Relaxed point defects in HgAl2Te4 (I-4)

Each is one defect in a periodic cell, named by the atoms that it adds and removes. Nearby atoms may have rearranged, and its site needn't be the most stable one. Unless it was free, the lattice is the bulk crystal's, which may come from another functional.

One interstitial Ag atom (AgAl16Hg8Te32), relaxed in r2SCAN+rVV10 with the lattice free:
57
Lattice="-12.4469 -0.0008 -0.0005 -0.0008 -12.4473 0 -18.6711 -18.6721 11.8341" pbc="T T T"
Te -14.012 -7.901 1.413
Te -4.724 -4.524 1.417
Te -14.193 -14.027 1.597
Te -7.986 -13.997 1.599
Te -10.752 -10.875 1.599
Te -4.545 -10.844 1.596
Te -7.995 -7.816 1.613
Te -10.743 -4.609 1.611
Al -12.439 -15.499 2.884
Al -12.432 -9.366 2.948
Al -6.299 -9.373 2.884
Ag -15.592 -6.212 2.916
Al -6.307 -15.505 2.951
Te -7.779 -17.259 4.237
Te -17.196 -13.811 4.222
Te -10.931 -13.819 4.235
Te -13.989 -11.06 4.222
Te -7.807 -11.053 4.234
Te -10.961 -7.612 4.237
Te -13.906 -17.081 4.416
Te -17.279 -7.792 4.416
Al -12.444 -18.689 5.911
Al -18.743 -18.63 5.91
Hg -9.376 -15.546 5.892
Al -18.723 -12.43 5.87
Al -12.463 -12.442 5.87
Hg -9.363 -9.326 5.889
Hg -15.48 -21.892 5.997
Hg -15.707 -15.427 5.996
Te -23.533 -23.365 7.513
Te -17.325 -23.389 7.535
Te -20.114 -20.176 7.523
Te -13.867 -20.167 7.545
Te -17.32 -17.152 7.544
Te -23.52 -17.145 7.525
Te -20.1 -13.955 7.514
Te -13.861 -13.931 7.535
Al -21.817 -24.884 8.812
Al -15.594 -24.884 8.835
Al -21.817 -18.661 8.833
Al -15.594 -18.66 8.855
Te -23.326 -26.609 10.124
Te -17.089 -26.616 10.134
Te -26.545 -23.153 10.133
Te -20.31 -23.157 10.123
Te -23.333 -20.364 10.142
Te -20.301 -16.958 10.141
Te -17.112 -20.375 10.155
Te -26.522 -16.945 10.154
Hg -25.051 -24.997 11.675
Hg -18.583 -24.766 11.672
Al -28.047 -28.014 11.797
Al -21.847 -28.035 11.755
Al -28.033 -21.754 11.797
Al -21.787 -21.733 11.757
Hg -24.93 -18.666 11.778
Hg -18.704 -18.653 11.779
